Relaxed surfaces of Hf3ZrN4 (P63/mmc)

Miller indices refer to the conventional cell with roughly a = 3.2 Å, c = 21.3 Å. A slab's termination, or an adsorbate's site, needn't be the most stable one. Unless it was free, the lattice is the bulk crystal's, which may come from another functional.

A (10-10) slab (18 Hf, 24 N and 6 Zr atoms), relaxed in RPBE with the first 32 atoms held:
48
Lattice="3.2259 0 0 0 21.4377 0 0 0 28.0372" pbc="T T F"
Hf 0 0 11.225
Hf 0 10.719 11.225
N 0 14.642 11.225
N 0 17.515 11.225
N 1.613 1.348 12.156
N 1.613 9.37 12.156
Hf 1.613 13.374 12.156
Hf 1.613 18.782 12.156
Hf 0 2.655 13.087
Hf 0 8.064 13.087
N 0 12.067 13.087
Zr 0 16.078 13.087
N 0 20.089 13.087
Hf 1.613 0 14.019
N 1.613 3.923 14.019
N 1.613 6.796 14.019
Hf 1.613 10.719 14.019
N 1.613 14.642 14.019
N 1.613 17.515 14.019
N 0 1.348 14.95
Zr 0 5.359 14.95
N 0 9.37 14.95
Hf 0 13.374 14.95
Hf 0 18.782 14.95
Hf 1.613 2.655 15.881
Hf 1.613 8.064 15.881
N 1.613 12.067 15.881
N 1.613 20.089 15.881
Hf 0 0 16.812
N 0 3.923 16.812
N 0 6.796 16.812
Hf 0 10.719 16.812
Zr 0 16.078 7.768
N 1.613 14.611 8.44
N 1.613 17.546 8.44
Hf 0 13.404 9.457
Hf 0 18.753 9.457
N 1.613 11.966 10.207
N 1.613 20.191 10.207
Zr 1.613 16.078 10.34
Zr 1.613 5.359 17.697
N 1.613 1.247 17.83
N 1.613 9.472 17.83
Hf 0 2.685 18.58
Hf 0 8.034 18.58
N 1.613 3.892 19.597
N 1.613 6.827 19.597
Zr 0 5.359 20.269

A (10-10) slab with N added as an adsorbate (36 Hf, 49 N and 12 Zr atoms), relaxed in RPBE with the first 80 atoms held:
97
Lattice="6.4518 0 0 0 21.4377 0 0 0 28.0372" pbc="T T F"
Zr 0 16.078 6.518
Zr 3.226 16.078 6.518
N 1.613 14.611 7.19
N 4.839 14.611 7.19
N 1.613 17.546 7.19
N 4.839 17.546 7.19
Hf 0 13.404 8.207
Hf 3.226 13.404 8.207
Hf 0 18.753 8.207
Hf 3.226 18.753 8.207
N 1.613 11.966 8.957
N 4.839 11.966 8.957
N 1.613 20.191 8.957
N 4.839 20.191 8.957
Zr 1.613 16.078 9.09
Zr 4.839 16.078 9.09
Hf 0 0 9.975
Hf 3.226 0 9.975
Hf 0 10.719 9.975
Hf 3.226 10.719 9.975
N 0 14.642 9.975
N 3.226 14.642 9.975
N 0 17.515 9.975
N 3.226 17.515 9.975
N 1.613 1.348 10.906
N 4.839 1.348 10.906
N 1.613 9.37 10.906
N 4.839 9.37 10.906
Hf 1.613 13.374 10.906
Hf 4.839 13.374 10.906
Hf 1.613 18.782 10.906
Hf 4.839 18.782 10.906
Hf 0 2.655 11.837
Hf 3.226 2.655 11.837
Hf 0 8.064 11.837
Hf 3.226 8.064 11.837
N 0 12.067 11.837
N 3.226 12.067 11.837
Zr 0 16.078 11.837
Zr 3.226 16.078 11.837
N 0 20.089 11.837
N 3.226 20.089 11.837
Hf 1.613 0 12.769
Hf 4.839 0 12.769
N 1.613 3.923 12.769
N 4.839 3.923 12.769
N 1.613 6.796 12.769
N 4.839 6.796 12.769
Hf 1.613 10.719 12.769
Hf 4.839 10.719 12.769
N 1.613 14.642 12.769
N 4.839 14.642 12.769
N 1.613 17.515 12.769
N 4.839 17.515 12.769
N 0 1.348 13.7
N 3.226 1.348 13.7
Zr 0 5.359 13.7
Zr 3.226 5.359 13.7
N 0 9.37 13.7
N 3.226 9.37 13.7
Hf 0 13.374 13.7
Hf 3.226 13.374 13.7
Hf 0 18.782 13.7
Hf 3.226 18.782 13.7
Hf 1.613 2.655 14.631
Hf 4.839 2.655 14.631
Hf 1.613 8.064 14.631
Hf 4.839 8.064 14.631
N 1.613 12.067 14.631
N 4.839 12.067 14.631
N 1.613 20.089 14.631
N 4.839 20.089 14.631
Hf 0 0 15.562
Hf 3.226 0 15.562
N 0 3.923 15.562
N 3.226 3.923 15.562
N 0 6.796 15.562
N 3.226 6.796 15.562
Hf 0 10.719 15.562
Hf 3.226 10.719 15.562
Zr 1.613 5.359 16.405
Zr 4.839 5.359 16.475
N 1.613 1.262 16.577
N 4.839 1.257 16.579
N 1.613 9.457 16.577
N 4.839 9.462 16.579
Hf 3.241 2.716 17.342
Hf 6.438 2.716 17.342
Hf 3.241 8.003 17.342
Hf 6.438 8.003 17.342
N 1.613 3.901 18.209
N 1.613 6.818 18.209
N 4.839 3.858 18.365
N 4.839 6.861 18.365
Zr 0.163 5.36 19.208
Zr 3.064 5.36 19.209
N 1.613 5.359 20.566

A (10-10) slab (24 Hf, 32 N and 8 Zr atoms), relaxed in r2SCAN:
64
Lattice="3.1943 0 0 0 21.244 0 0 0 30.6759" pbc="T T F"
Zr 0 15.933 7.835
N 1.597 14.49 8.531
N 1.597 17.376 8.531
Hf 0 13.327 9.522
Hf 0 18.539 9.522
N 1.597 11.954 10.298
N 1.597 19.912 10.298
Zr 1.597 15.933 10.43
Hf 0 10.75 11.316
N 0 14.5 11.28
N 0 17.366 11.28
Hf 0 21.116 11.316
N 1.597 1.285 12.05
N 1.597 9.337 12.05
Hf 1.597 13.267 12.249
Hf 1.597 18.6 12.249
Hf 0 2.504 13.032
Hf 0 8.118 13.032
N 0 11.964 13.072
N 0 19.902 13.072
Zr 0 15.933 13.215
N 1.597 3.81 13.824
N 1.597 6.812 13.824
Hf 1.597 10.682 13.99
Hf 1.597 21.185 13.99
N 1.597 14.541 14.107
N 1.597 17.325 14.107
Zr 0 5.311 14.648
N 0 1.36 14.773
N 0 9.262 14.773
Hf 0 13.246 14.909
Hf 0 18.62 14.909
Hf 1.597 2.624 15.767
Hf 1.597 7.998 15.767
N 1.597 11.982 15.903
N 1.597 19.884 15.903
Zr 1.597 15.933 16.028
N 0 3.919 16.569
N 0 6.703 16.569
Hf 0 0.06 16.686
Hf 0 10.562 16.686
N 0 14.432 16.852
N 0 17.434 16.852
Zr 1.597 5.311 17.461
N 1.597 1.342 17.604
N 1.597 9.28 17.604
Hf 1.597 13.126 17.644
Hf 1.597 18.74 17.644
Hf 0 2.645 18.427
Hf 0 7.977 18.427
N 0 11.907 18.626
N 0 19.959 18.626
Hf 1.597 0.128 19.359
N 1.597 3.878 19.396
N 1.597 6.744 19.396
Hf 1.597 10.494 19.359
Zr 0 5.311 20.246
N 0 1.332 20.378
N 0 9.29 20.378
Hf 1.597 2.705 21.154
Hf 1.597 7.917 21.154
N 0 3.868 22.145
N 0 6.754 22.145
Zr 1.597 5.311 22.841

A (10-10) slab with N4 beyond the crystal's formula (24 Hf, 36 N and 8 Zr atoms), relaxed in r2SCAN:
68
Lattice="3.1943 0 0 0 21.244 0 0 0 26.9874" pbc="T T F"
N 1.597 1.529 7.755
N 1.597 9.093 7.755
Hf 0 2.556 8.48
Hf 0 8.066 8.48
N 0 11.867 8.638
N 0 19.999 8.638
Zr 0 15.933 8.678
Hf 1.597 10.702 9.035
Hf 1.597 21.164 9.035
N 1.597 3.885 9.431
N 1.597 6.737 9.431
N 1.597 14.542 9.382
N 1.597 17.324 9.382
Hf 0 13.255 10.111
Hf 0 18.611 10.111
Zr 0 5.311 10.235
N 0 1.349 10.256
N 0 9.273 10.256
Hf 1.597 2.656 11.229
Hf 1.597 7.966 11.229
N 1.597 11.921 11.172
N 1.597 19.945 11.172
Zr 1.597 15.933 11.263
Hf 0 0.002 12.104
N 0 3.876 12.107
N 0 6.746 12.107
Hf 0 10.62 12.104
N 0 14.468 12.124
N 0 17.398 12.124
N 1.597 1.311 13.038
Zr 1.597 5.311 13.018
N 1.597 9.311 13.038
Hf 1.597 13.245 13.021
Hf 1.597 18.621 13.021
N 0 11.933 13.95
N 0 19.933 13.95
Hf 0 2.623 13.966
Hf 0 7.999 13.966
Zr 0 15.933 13.97
Hf 1.597 -0.002 14.883
N 1.597 3.846 14.863
N 1.597 6.776 14.863
Hf 1.597 10.624 14.883
N 1.597 14.498 14.88
N 1.597 17.368 14.88
Zr 0 5.311 15.724
N 0 1.299 15.815
N 0 9.323 15.815
Hf 0 13.278 15.758
Hf 0 18.588 15.758
N 1.597 11.971 16.732
N 1.597 19.895 16.732
Zr 1.597 15.933 16.752
Hf 1.597 2.633 16.876
Hf 1.597 7.989 16.876
N 0 3.92 17.606
N 0 6.702 17.606
N 0 14.507 17.556
N 0 17.359 17.556
Hf 0 0.08 17.953
Hf 0 10.542 17.953
N 1.597 1.245 18.35
Zr 1.597 5.311 18.309
N 1.597 9.377 18.35
Hf 1.597 13.178 18.507
Hf 1.597 18.688 18.507
N 0 12.151 19.233
N 0 19.715 19.233

A (10-10) slab with HfZr3 beyond the crystal's formula (22 Hf, 28 N and 10 Zr atoms), relaxed in r2SCAN:
60
Lattice="3.1943 0 0 0 21.244 0 0 0 27.9095" pbc="T T F"
Zr 0 15.933 7.767
N 1.597 14.493 8.453
N 1.597 17.373 8.453
Zr 0 5.311 9.441
Hf 0 13.325 9.447
Hf 0 18.541 9.447
N 1.597 11.979 10.242
N 1.597 19.887 10.242
Hf 1.597 2.679 10.265
Hf 1.597 7.943 10.265
Zr 1.597 15.933 10.346
Hf 0 10.632 11.065
Hf 0 21.234 11.065
N 0 3.891 11.211
N 0 6.731 11.211
N 0 14.474 11.215
N 0 17.392 11.215
N 1.597 1.304 12.088
Zr 1.597 5.311 12.126
N 1.597 9.318 12.088
Hf 1.597 13.21 12.177
Hf 1.597 18.656 12.177
Hf 0 2.605 12.952
Hf 0 8.017 12.952
N 0 11.903 13.018
N 0 19.963 13.018
Zr 0 15.933 13.056
N 1.597 3.859 13.94
N 1.597 6.763 13.94
Hf 1.597 0 13.955
Hf 1.597 10.622 13.955
N 1.597 14.481 13.969
N 1.597 17.385 13.969
N 0 1.281 14.892
Zr 0 5.311 14.854
N 0 9.341 14.892
Hf 0 13.227 14.957
Hf 0 18.639 14.957
Hf 1.597 2.588 15.733
Hf 1.597 8.034 15.733
N 1.597 11.926 15.821
Zr 1.597 15.933 15.783
N 1.597 19.94 15.821
N 0 3.852 16.695
N 0 6.77 16.695
N 0 14.513 16.698
N 0 17.353 16.698
Hf 0 0.01 16.845
Hf 0 10.612 16.845
Zr 1.597 5.311 17.563
Hf 1.597 13.301 17.645
Hf 1.597 18.565 17.645
N 1.597 1.357 17.668
N 1.597 9.265 17.668
Hf 0 2.703 18.462
Hf 0 7.919 18.462
Zr 0 15.933 18.469
N 1.597 3.871 19.456
N 1.597 6.751 19.456
Zr 0 5.311 20.143

A (0001) slab (6 Hf, 8 N and 2 Zr atoms), relaxed in RPBE with the first 10 atoms held:
16
Lattice="3.2259 0 0 -1.6129 2.7937 0 0 0 35.0011" pbc="T T F"
N 1.613 0.931 11.511
Hf 0 0 12.859
N 0 1.862 14.208
Hf 1.613 0.931 15.515
N 0 0 16.782
Zr 0 1.862 18.219
N 0 0 19.655
Hf 1.613 0.931 20.923
N 0 1.862 22.23
Hf 0 0 23.578
Zr 1.613 0.931 7.563
N 0 0 8.918
Hf 0 1.862 10.158
N 1.613 0.931 24.788
Hf 0 1.862 26.477
N 0 0 27.264

A (0001) slab with CO added as an adsorbate (1 C, 18 Hf, 24 N, 1 O and 6 Zr atoms), relaxed in RPBE with the first 39 atoms held:
50
Lattice="0 5.5874 0 -4.8388 2.7937 0 0 0 35.0011" pbc="T T F"
N 0 0 6.488
N -1.613 2.794 6.488
N -3.226 5.587 6.488
Hf -3.226 1.862 7.275
Hf 0 1.862 7.275
Hf -1.613 4.656 7.275
N -1.613 0.931 8.963
N -3.226 3.725 8.963
N 0 3.725 8.963
Hf 0 0 10.173
Hf -1.613 2.794 10.173
Hf -3.226 5.587 10.173
N -3.226 1.862 11.521
N 0 1.862 11.521
N -1.613 4.656 11.521
Hf -1.613 0.931 12.828
Hf -3.226 3.725 12.828
Hf 0 3.725 12.828
N 0 0 14.096
N -1.613 2.794 14.096
N -3.226 5.587 14.096
Zr -3.226 1.862 15.532
Zr 0 1.862 15.532
Zr -1.613 4.656 15.532
N 0 0 16.969
N -1.613 2.794 16.969
N -3.226 5.587 16.969
Hf -1.613 0.931 18.237
Hf -3.226 3.725 18.237
Hf 0 3.725 18.237
N -3.226 1.862 19.543
N 0 1.862 19.543
N -1.613 4.656 19.543
Hf 0 0 20.892
Hf -1.613 2.794 20.892
Hf -3.226 5.587 20.892
N -1.613 0.931 22.24
N -3.226 3.725 22.24
N 0 3.725 22.24
Hf -4.823 4.646 23.538
Hf -3.22 1.869 23.551
Hf -1.616 4.647 23.551
N -0.001 0.032 24.839
N -1.587 2.777 24.843
N -3.255 5.57 24.839
Zr -1.601 0.956 26.206
Zr -0.017 3.699 26.206
Zr -3.308 3.771 26.303
C -4.774 4.617 27.541
O -1.083 2.485 27.844

A (0001) slab with CO added as an adsorbate (1 C, 18 Hf, 24 N, 1 O and 6 Zr atoms), relaxed in RPBE with the first 39 atoms held:
50
Lattice="0 5.5874 0 -4.8388 2.7937 0 0 0 35.0011" pbc="T T F"
N 0 0 6.488
N -1.613 2.794 6.488
N -3.226 5.587 6.488
Hf -3.226 1.862 7.275
Hf 0 1.862 7.275
Hf -1.613 4.656 7.275
N -1.613 0.931 8.963
N -3.226 3.725 8.963
N 0 3.725 8.963
Hf 0 0 10.173
Hf -1.613 2.794 10.173
Hf -3.226 5.587 10.173
N -3.226 1.862 11.521
N 0 1.862 11.521
N -1.613 4.656 11.521
Hf -1.613 0.931 12.828
Hf -3.226 3.725 12.828
Hf 0 3.725 12.828
N 0 0 14.096
N -1.613 2.794 14.096
N -3.226 5.587 14.096
Zr -3.226 1.862 15.532
Zr 0 1.862 15.532
Zr -1.613 4.656 15.532
N 0 0 16.969
N -1.613 2.794 16.969
N -3.226 5.587 16.969
Hf -1.613 0.931 18.237
Hf -3.226 3.725 18.237
Hf 0 3.725 18.237
N -3.226 1.862 19.543
N 0 1.862 19.543
N -1.613 4.656 19.543
Hf 0 0 20.892
Hf -1.613 2.794 20.892
Hf -3.226 5.587 20.892
N -1.613 0.931 22.24
N -3.226 3.725 22.24
N 0 3.725 22.24
Hf -3.217 1.873 23.582
Hf -1.642 4.639 23.597
Hf -4.825 4.659 23.582
N -1.62 2.816 24.84
N -3.21 5.57 24.84
N -0.01 5.581 24.78
Zr -1.579 0.926 26.191
Zr -4.826 6.551 26.191
Zr -3.314 3.674 26.343
C -4.784 2.825 27.607
O -1.121 4.94 27.804

A (10-10) slab with H added as an adsorbate (1 H, 36 Hf, 48 N and 12 Zr atoms), relaxed in RPBE with the first 80 atoms held:
97
Lattice="6.4518 0 0 0 21.4377 0 0 0 28.0372" pbc="T T F"
Zr 0 16.078 6.518
Zr 3.226 16.078 6.518
N 1.613 14.611 7.19
N 4.839 14.611 7.19
N 1.613 17.546 7.19
N 4.839 17.546 7.19
Hf 0 13.404 8.207
Hf 3.226 13.404 8.207
Hf 0 18.753 8.207
Hf 3.226 18.753 8.207
N 1.613 11.966 8.957
N 4.839 11.966 8.957
N 1.613 20.191 8.957
N 4.839 20.191 8.957
Zr 1.613 16.078 9.09
Zr 4.839 16.078 9.09
Hf 0 0 9.975
Hf 3.226 0 9.975
Hf 0 10.719 9.975
Hf 3.226 10.719 9.975
N 0 14.642 9.975
N 3.226 14.642 9.975
N 0 17.515 9.975
N 3.226 17.515 9.975
N 1.613 1.348 10.906
N 4.839 1.348 10.906
N 1.613 9.37 10.906
N 4.839 9.37 10.906
Hf 1.613 13.374 10.906
Hf 4.839 13.374 10.906
Hf 1.613 18.782 10.906
Hf 4.839 18.782 10.906
Hf 0 2.655 11.837
Hf 3.226 2.655 11.837
Hf 0 8.064 11.837
Hf 3.226 8.064 11.837
N 0 12.067 11.837
N 3.226 12.067 11.837
Zr 0 16.078 11.837
Zr 3.226 16.078 11.837
N 0 20.089 11.837
N 3.226 20.089 11.837
Hf 1.613 0 12.769
Hf 4.839 0 12.769
N 1.613 3.923 12.769
N 4.839 3.923 12.769
N 1.613 6.796 12.769
N 4.839 6.796 12.769
Hf 1.613 10.719 12.769
Hf 4.839 10.719 12.769
N 1.613 14.642 12.769
N 4.839 14.642 12.769
N 1.613 17.515 12.769
N 4.839 17.515 12.769
N 0 1.348 13.7
N 3.226 1.348 13.7
Zr 0 5.359 13.7
Zr 3.226 5.359 13.7
N 0 9.37 13.7
N 3.226 9.37 13.7
Hf 0 13.374 13.7
Hf 3.226 13.374 13.7
Hf 0 18.782 13.7
Hf 3.226 18.782 13.7
Hf 1.613 2.655 14.631
Hf 4.839 2.655 14.631
Hf 1.613 8.064 14.631
Hf 4.839 8.064 14.631
N 1.613 12.067 14.631
N 4.839 12.067 14.631
N 1.613 20.089 14.631
N 4.839 20.089 14.631
Hf 0 0 15.562
Hf 3.226 0 15.562
N 0 3.923 15.562
N 3.226 3.923 15.562
N 0 6.796 15.562
N 3.226 6.796 15.562
Hf 0 10.719 15.562
Hf 3.226 10.719 15.562
Zr 4.839 5.359 16.429
Zr 1.613 5.36 16.463
N 1.613 1.249 16.584
N 4.839 1.254 16.586
N 1.613 9.469 16.584
N 4.839 9.464 16.586
Hf 3.232 2.696 17.333
Hf 6.445 2.696 17.333
Hf 3.232 8.023 17.333
Hf 6.445 8.023 17.333
N 1.613 3.888 18.282
N 1.613 6.832 18.282
N 4.839 3.904 18.36
N 4.839 6.814 18.359
Zr 0.038 5.359 19.08
Zr 3.188 5.359 19.08
H 1.613 5.359 20.498

A (10-10) slab with H added as an adsorbate (1 H, 36 Hf, 48 N and 12 Zr atoms), relaxed in RPBE with the first 80 atoms held:
97
Lattice="6.4518 0 0 0 21.4377 0 0 0 28.0372" pbc="T T F"
Zr 0 16.078 6.518
Zr 3.226 16.078 6.518
N 1.613 14.611 7.19
N 4.839 14.611 7.19
N 1.613 17.546 7.19
N 4.839 17.546 7.19
Hf 0 13.404 8.207
Hf 3.226 13.404 8.207
Hf 0 18.753 8.207
Hf 3.226 18.753 8.207
N 1.613 11.966 8.957
N 4.839 11.966 8.957
N 1.613 20.191 8.957
N 4.839 20.191 8.957
Zr 1.613 16.078 9.09
Zr 4.839 16.078 9.09
Hf 0 0 9.975
Hf 3.226 0 9.975
Hf 0 10.719 9.975
Hf 3.226 10.719 9.975
N 0 14.642 9.975
N 3.226 14.642 9.975
N 0 17.515 9.975
N 3.226 17.515 9.975
N 1.613 1.348 10.906
N 4.839 1.348 10.906
N 1.613 9.37 10.906
N 4.839 9.37 10.906
Hf 1.613 13.374 10.906
Hf 4.839 13.374 10.906
Hf 1.613 18.782 10.906
Hf 4.839 18.782 10.906
Hf 0 2.655 11.837
Hf 3.226 2.655 11.837
Hf 0 8.064 11.837
Hf 3.226 8.064 11.837
N 0 12.067 11.837
N 3.226 12.067 11.837
Zr 0 16.078 11.837
Zr 3.226 16.078 11.837
N 0 20.089 11.837
N 3.226 20.089 11.837
Hf 1.613 0 12.769
Hf 4.839 0 12.769
N 1.613 3.923 12.769
N 4.839 3.923 12.769
N 1.613 6.796 12.769
N 4.839 6.796 12.769
Hf 1.613 10.719 12.769
Hf 4.839 10.719 12.769
N 1.613 14.642 12.769
N 4.839 14.642 12.769
N 1.613 17.515 12.769
N 4.839 17.515 12.769
N 0 1.348 13.7
N 3.226 1.348 13.7
Zr 0 5.359 13.7
Zr 3.226 5.359 13.7
N 0 9.37 13.7
N 3.226 9.37 13.7
Hf 0 13.374 13.7
Hf 3.226 13.374 13.7
Hf 0 18.782 13.7
Hf 3.226 18.782 13.7
Hf 1.613 2.655 14.631
Hf 4.839 2.655 14.631
Hf 1.613 8.064 14.631
Hf 4.839 8.064 14.631
N 1.613 12.067 14.631
N 4.839 12.067 14.631
N 1.613 20.089 14.631
N 4.839 20.089 14.631
Hf 0 0 15.562
Hf 3.226 0 15.562
N 0 3.923 15.562
N 3.226 3.923 15.562
N 0 6.796 15.562
N 3.226 6.796 15.562
Hf 0 10.719 15.562
Hf 3.226 10.719 15.562
Zr 1.622 5.36 16.432
Zr 4.83 5.36 16.432
N 1.612 1.251 16.585
N 4.84 1.251 16.585
N 1.612 9.467 16.586
N 4.84 9.467 16.586
Hf 0 2.697 17.336
Hf 3.226 2.69 17.325
Hf 0 8.022 17.336
Hf 3.226 8.029 17.326
N 1.614 3.908 18.333
N 4.838 3.908 18.333
N 1.614 6.809 18.332
N 4.837 6.809 18.332
Zr 3.226 5.359 19
Zr 0 5.36 19.088
H 0 5.365 21.047

A (10-10) slab with OH added as an adsorbate (1 H, 36 Hf, 48 N, 1 O and 12 Zr atoms), relaxed in RPBE with the first 80 atoms held:
98
Lattice="6.4518 0 0 0 21.4377 0 0 0 28.0372" pbc="T T F"
Zr 0 16.078 6.518
Zr 3.226 16.078 6.518
N 1.613 14.611 7.19
N 4.839 14.611 7.19
N 1.613 17.546 7.19
N 4.839 17.546 7.19
Hf 0 13.404 8.207
Hf 3.226 13.404 8.207
Hf 0 18.753 8.207
Hf 3.226 18.753 8.207
N 1.613 11.966 8.957
N 4.839 11.966 8.957
N 1.613 20.191 8.957
N 4.839 20.191 8.957
Zr 1.613 16.078 9.09
Zr 4.839 16.078 9.09
Hf 0 0 9.975
Hf 3.226 0 9.975
Hf 0 10.719 9.975
Hf 3.226 10.719 9.975
N 0 14.642 9.975
N 3.226 14.642 9.975
N 0 17.515 9.975
N 3.226 17.515 9.975
N 1.613 1.348 10.906
N 4.839 1.348 10.906
N 1.613 9.37 10.906
N 4.839 9.37 10.906
Hf 1.613 13.374 10.906
Hf 4.839 13.374 10.906
Hf 1.613 18.782 10.906
Hf 4.839 18.782 10.906
Hf 0 2.655 11.837
Hf 3.226 2.655 11.837
Hf 0 8.064 11.837
Hf 3.226 8.064 11.837
N 0 12.067 11.837
N 3.226 12.067 11.837
Zr 0 16.078 11.837
Zr 3.226 16.078 11.837
N 0 20.089 11.837
N 3.226 20.089 11.837
Hf 1.613 0 12.769
Hf 4.839 0 12.769
N 1.613 3.923 12.769
N 4.839 3.923 12.769
N 1.613 6.796 12.769
N 4.839 6.796 12.769
Hf 1.613 10.719 12.769
Hf 4.839 10.719 12.769
N 1.613 14.642 12.769
N 4.839 14.642 12.769
N 1.613 17.515 12.769
N 4.839 17.515 12.769
N 0 1.348 13.7
N 3.226 1.348 13.7
Zr 0 5.359 13.7
Zr 3.226 5.359 13.7
N 0 9.37 13.7
N 3.226 9.37 13.7
Hf 0 13.374 13.7
Hf 3.226 13.374 13.7
Hf 0 18.782 13.7
Hf 3.226 18.782 13.7
Hf 1.613 2.655 14.631
Hf 4.839 2.655 14.631
Hf 1.613 8.064 14.631
Hf 4.839 8.064 14.631
N 1.613 12.067 14.631
N 4.839 12.067 14.631
N 1.613 20.089 14.631
N 4.839 20.089 14.631
Hf 0 0 15.562
Hf 3.226 0 15.562
N 0 3.923 15.562
N 3.226 3.923 15.562
N 0 6.796 15.562
N 3.226 6.796 15.562
Hf 0 10.719 15.562
Hf 3.226 10.719 15.562
Zr 1.613 5.36 16.432
Zr 4.839 5.359 16.464
N 1.613 1.254 16.588
N 4.839 1.257 16.576
N 1.613 9.466 16.587
N 4.839 9.463 16.577
Hf 0.006 2.701 17.335
Hf 3.219 2.701 17.335
Hf 0.006 8.016 17.335
Hf 3.22 8.016 17.335
N 4.839 3.877 18.282
N 4.839 6.839 18.273
N 1.613 3.912 18.359
N 1.613 6.811 18.359
Zr 3.242 5.363 19.101
Zr 6.435 5.363 19.1
O 4.839 5.483 20.695
H 4.84 5 21.534

A (10-10) slab with OH added as an adsorbate (1 H, 36 Hf, 48 N, 1 O and 12 Zr atoms), relaxed in RPBE with the first 80 atoms held:
98
Lattice="6.4518 0 0 0 21.4377 0 0 0 28.0372" pbc="T T F"
Zr 0 16.078 6.518
Zr 3.226 16.078 6.518
N 1.613 14.611 7.19
N 4.839 14.611 7.19
N 1.613 17.546 7.19
N 4.839 17.546 7.19
Hf 0 13.404 8.207
Hf 3.226 13.404 8.207
Hf 0 18.753 8.207
Hf 3.226 18.753 8.207
N 1.613 11.966 8.957
N 4.839 11.966 8.957
N 1.613 20.191 8.957
N 4.839 20.191 8.957
Zr 1.613 16.078 9.09
Zr 4.839 16.078 9.09
Hf 0 0 9.975
Hf 3.226 0 9.975
Hf 0 10.719 9.975
Hf 3.226 10.719 9.975
N 0 14.642 9.975
N 3.226 14.642 9.975
N 0 17.515 9.975
N 3.226 17.515 9.975
N 1.613 1.348 10.906
N 4.839 1.348 10.906
N 1.613 9.37 10.906
N 4.839 9.37 10.906
Hf 1.613 13.374 10.906
Hf 4.839 13.374 10.906
Hf 1.613 18.782 10.906
Hf 4.839 18.782 10.906
Hf 0 2.655 11.837
Hf 3.226 2.655 11.837
Hf 0 8.064 11.837
Hf 3.226 8.064 11.837
N 0 12.067 11.837
N 3.226 12.067 11.837
Zr 0 16.078 11.837
Zr 3.226 16.078 11.837
N 0 20.089 11.837
N 3.226 20.089 11.837
Hf 1.613 0 12.769
Hf 4.839 0 12.769
N 1.613 3.923 12.769
N 4.839 3.923 12.769
N 1.613 6.796 12.769
N 4.839 6.796 12.769
Hf 1.613 10.719 12.769
Hf 4.839 10.719 12.769
N 1.613 14.642 12.769
N 4.839 14.642 12.769
N 1.613 17.515 12.769
N 4.839 17.515 12.769
N 0 1.348 13.7
N 3.226 1.348 13.7
Zr 0 5.359 13.7
Zr 3.226 5.359 13.7
N 0 9.37 13.7
N 3.226 9.37 13.7
Hf 0 13.374 13.7
Hf 3.226 13.374 13.7
Hf 0 18.782 13.7
Hf 3.226 18.782 13.7
Hf 1.613 2.655 14.631
Hf 4.839 2.655 14.631
Hf 1.613 8.064 14.631
Hf 4.839 8.064 14.631
N 1.613 12.067 14.631
N 4.839 12.067 14.631
N 1.613 20.089 14.631
N 4.839 20.089 14.631
Hf 0 0 15.562
Hf 3.226 0 15.562
N 0 3.923 15.562
N 3.226 3.923 15.562
N 0 6.796 15.562
N 3.226 6.796 15.562
Hf 0 10.719 15.562
Hf 3.226 10.719 15.562
Zr 1.616 5.359 16.432
Zr 4.832 5.359 16.441
N 1.611 1.252 16.586
N 4.84 1.253 16.584
N 1.611 9.467 16.586
N 4.84 9.465 16.584
Hf 0.002 2.713 17.348
Hf 3.225 2.683 17.321
Hf 0.002 8.006 17.348
Hf 3.225 8.035 17.321
N 1.619 3.902 18.335
N 4.834 3.902 18.323
N 1.619 6.817 18.335
N 4.834 6.817 18.323
Zr 3.216 5.359 18.977
Zr 6.448 5.359 19.161
O 6.198 5.359 21.138
H 6.022 5.359 22.086
